Relaxed structures from a DFT study of these cases:
- the reaction HexSH → C6H13S* + H* (by S-H scission, on the surface's metal atoms; HexSH = hexanethiol) on bare TiN(100)
- the reaction HexSH → SH* + C6H13* (HexSH = hexanethiol) on bare TiN(100)
- the reaction HexSH → C6H13S* + H* (by S-H scission, with the H going to the surface's N; HexSH = hexanethiol) on bare TiN(100)
- hexanethiol adsorbed on bare TiN(100)

They can include metastable forms and reference structures, such as a clean host or a free molecule. Learned potentials proposed many of the starting structures, and made any amorphous part.

A slab (C6H14N52STi52), relaxed in r2SCAN+rVV10 with the first 52 atoms held:
125
Lattice="10.77 0 0 0 10.77 0 0 0 30" pbc="T T F"
N 0 0 6
Ti 2.071 0.414 6
N 4.142 0.828 6
Ti 6.214 1.243 6
N 8.285 1.657 6
Ti 10.356 2.071 6
N 1.657 2.485 6
Ti 3.728 2.9 6
N 5.799 3.314 6
Ti 7.87 3.728 6
N 9.942 4.142 6
Ti 1.243 4.557 6
N 3.314 4.971 6
Ti 5.385 5.385 6
N 7.456 5.799 6
Ti 9.527 6.214 6
N 0.828 6.628 6
Ti 2.9 7.042 6
N 4.971 7.456 6
Ti 7.042 7.87 6
N 9.113 8.285 6
Ti 0.414 8.699 6
N 2.485 9.113 6
Ti 4.557 9.527 6
N 6.628 9.942 6
Ti 8.699 10.356 6
Ti 0 0 8.112
N 2.071 0.414 8.112
Ti 4.142 0.828 8.112
N 6.214 1.243 8.112
Ti 8.285 1.657 8.112
N 10.356 2.071 8.112
Ti 1.657 2.485 8.112
N 3.728 2.9 8.112
Ti 5.799 3.314 8.112
N 7.87 3.728 8.112
Ti 9.942 4.142 8.112
N 1.243 4.557 8.112
Ti 3.314 4.971 8.112
N 5.385 5.385 8.112
Ti 7.456 5.799 8.112
N 9.527 6.214 8.112
Ti 0.828 6.628 8.112
N 2.9 7.042 8.112
Ti 4.971 7.456 8.112
N 7.042 7.87 8.112
Ti 9.113 8.285 8.112
N 0.414 8.699 8.112
Ti 2.485 9.113 8.112
N 4.557 9.527 8.112
Ti 6.628 9.942 8.112
N 8.699 10.356 8.112
Ti 2.07 0.379 10.233
N 4.142 0.829 10.244
Ti 6.216 1.252 10.226
N 8.286 1.657 10.241
Ti 10.357 2.058 10.226
N 1.659 2.477 10.241
Ti 3.73 2.897 10.231
N 5.802 3.32 10.248
Ti 7.87 3.748 10.243
N 9.944 4.14 10.239
Ti 1.245 4.556 10.229
N 3.318 4.977 10.244
Ti 5.402 5.389 10.241
Ti 9.516 6.224 10.218
N 0.828 6.627 10.241
Ti 2.893 7.073 10.219
N 4.969 7.458 10.241
Ti 7.048 7.865 10.213
Ti 0.425 8.701 10.241
N 2.48 9.111 10.245
Ti 4.525 9.525 10.228
N 6.622 9.944 10.243
Ti 8.71 10.335 10.24
N -0.001 10.763 10.243
N 7.459 5.805 10.27
N 9.115 8.282 10.271
Ti 4.142 0.831 12.24
Ti 8.287 1.657 12.237
Ti 1.654 2.488 12.235
Ti 5.809 3.33 12.249
Ti 9.946 4.135 12.24
Ti 3.317 4.963 12.235
Ti 0.835 6.626 12.231
Ti 4.96 7.459 12.234
Ti 6.632 9.956 12.229
N 2.068 0.418 12.345
N 9.577 6.179 12.272
N 6.99 7.907 12.264
Ti 10.764 10.749 12.255
N 6.214 1.25 12.386
N 10.36 2.065 12.357
N 3.731 2.901 12.391
N 7.88 3.731 12.404
N 1.253 4.551 12.386
N 5.385 5.395 12.397
Ti 7.483 5.836 12.368
N 2.901 7.035 12.369
Ti 9.081 8.25 12.373
N 0.403 8.682 12.37
N 4.557 9.538 12.364
N 8.689 10.353 12.398
Ti 2.483 9.109 12.521
H 0.367 10.642 14.507
S 8.159 7.175 14.621
H 10.436 4.046 14.693
C 2.508 9.132 14.697
H 9.492 1.67 14.842
H 1.228 2.205 14.776
H 2.942 0.481 14.896
H 3.477 8.693 14.97
H 9.209 6.512 15.144
H 1.741 8.431 15.057
C 0.884 0.189 15.433
C 2.333 10.479 15.394
H 8.847 3.973 15.488
C 0.719 1.688 15.61
C 9.889 3.66 15.567
C 10.038 2.15 15.665
H 0.338 10.424 16.218
H 10.33 4.164 16.431
H 2.699 10.451 16.43
H 1.252 2.016 16.51
H 9.573 1.787 16.587

A slab (C6H14N52STi52), relaxed in r2SCAN+rVV10 with the first 52 atoms held:
125
Lattice="10.77 0 0 0 10.77 0 0 0 30" pbc="T T F"
N 0 0 6
Ti 2.071 0.414 6
N 4.142 0.828 6
Ti 6.214 1.243 6
N 8.285 1.657 6
Ti 10.356 2.071 6
N 1.657 2.485 6
Ti 3.728 2.9 6
N 5.799 3.314 6
Ti 7.87 3.728 6
N 9.942 4.142 6
Ti 1.243 4.557 6
N 3.314 4.971 6
Ti 5.385 5.385 6
N 7.456 5.799 6
Ti 9.527 6.214 6
N 0.828 6.628 6
Ti 2.9 7.042 6
N 4.971 7.456 6
Ti 7.042 7.87 6
N 9.113 8.285 6
Ti 0.414 8.699 6
N 2.485 9.113 6
Ti 4.557 9.527 6
N 6.628 9.942 6
Ti 8.699 10.356 6
Ti 0 0 8.112
N 2.071 0.414 8.112
Ti 4.142 0.828 8.112
N 6.214 1.243 8.112
Ti 8.285 1.657 8.112
N 10.356 2.071 8.112
Ti 1.657 2.485 8.112
N 3.728 2.9 8.112
Ti 5.799 3.314 8.112
N 7.87 3.728 8.112
Ti 9.942 4.142 8.112
N 1.243 4.557 8.112
Ti 3.314 4.971 8.112
N 5.385 5.385 8.112
Ti 7.456 5.799 8.112
N 9.527 6.214 8.112
Ti 0.828 6.628 8.112
N 2.9 7.042 8.112
Ti 4.971 7.456 8.112
N 7.042 7.87 8.112
Ti 9.113 8.285 8.112
N 0.414 8.699 8.112
Ti 2.485 9.113 8.112
N 4.557 9.527 8.112
Ti 6.628 9.942 8.112
N 8.699 10.356 8.112
N 0.003 0.001 10.237
Ti 2.09 0.418 10.241
N 4.143 0.828 10.241
Ti 6.195 1.239 10.246
N 8.281 1.657 10.242
Ti 10.359 2.07 10.225
N 1.659 2.486 10.241
Ti 3.732 2.883 10.237
N 5.8 3.313 10.244
Ti 7.87 3.728 10.224
N 9.942 4.142 10.241
Ti 1.245 4.557 10.225
N 3.316 4.968 10.242
Ti 5.386 5.381 10.224
N 7.455 5.799 10.241
Ti 9.527 6.215 10.227
N 0.828 6.628 10.24
Ti 2.899 7.045 10.225
N 4.97 7.459 10.243
Ti 7.041 7.872 10.229
N 9.112 8.285 10.237
Ti 0.413 8.7 10.228
N 2.486 9.115 10.238
Ti 4.556 9.544 10.238
N 6.626 9.942 10.24
Ti 8.694 10.356 10.225
Ti 10.767 0.001 12.229
Ti 8.286 1.661 12.234
Ti 1.652 2.492 12.234
Ti 5.801 3.32 12.24
Ti 9.941 4.144 12.236
Ti 3.315 4.972 12.236
Ti 7.457 5.8 12.237
Ti 0.828 6.624 12.235
Ti 4.971 7.453 12.235
Ti 9.115 8.283 12.235
Ti 2.482 9.108 12.23
Ti 6.633 9.936 12.237
Ti 4.14 0.835 12.318
N 2.059 0.41 12.382
N 6.228 1.245 12.399
N 10.355 2.072 12.397
N 3.724 2.914 12.38
N 7.872 3.73 12.392
N 1.242 4.558 12.392
N 5.386 5.386 12.394
N 9.528 6.212 12.395
N 2.899 7.041 12.396
N 7.043 7.869 12.394
N 0.413 8.699 12.389
N 4.558 9.515 12.388
N 8.701 10.355 12.38
H 9.176 8.408 14.827
H 3.16 9.478 14.841
H 7.451 10.272 14.836
H 9.858 0.026 14.946
H 1.41 0.605 14.851
S 4.159 0.883 15.012
H 0.812 8.944 15.018
H 5.34 0.268 15.204
H 6.811 8.743 15.473
C 3.093 10.282 15.584
C 1.664 0.01 15.736
C 8.96 9.016 15.719
C 7.533 9.543 15.652
C 9.989 10.133 15.815
C 0.66 9.637 15.855
H 3.491 9.904 16.528
H 1.595 0.679 16.599
H 9.068 8.329 16.566
H 7.261 10.056 16.578
H 9.78 10.754 16.695
H 0.837 9.067 16.774
